Relaxed crystal structures

TiMo (Imma), relaxed in r2SCAN:
{"group": "Imma", "cell": {"a": 4.469, "b": 3.168, "c": 9.026}, "sites": [["Mo", "4e", 0, 0.25, 0.1134], ["Ti", "4e", 0, 0.25, 0.6348]]}

TiNb (P21/m), relaxed in r2SCAN:
{"group": "P2_1/m", "cell": {"a": 2.838, "b": 4.599, "c": 32.336, "beta": 91.1}, "sites": [["Ti", "2e", 0.0052, 0.25, 0.0201], ["Ti", "2e", 0.514, 0.75, 0.061], ["Ti", "2e", 0.0115, 0.25, 0.1017], ["Ti", "2e", 0.0581, 0.75, 0.1443], ["Nb", "2e", 0.5005, 0.25, 0.1846], ["Nb", "2e", 0.7621, 0.75, 0.2276], ["Ti", "2e", 0.131, 0.25, 0.2678], ["Nb", "2e", 0.4974, 0.75, 0.3109], ["Nb", "2e", 0.8108, 0.25, 0.3531], ["Nb", "2e", 0.12, 0.75, 0.3954], ["Ti", "2e", 0.4916, 0.25, 0.4377], ["Nb", "2e", 0.8652, 0.75, 0.479]]}
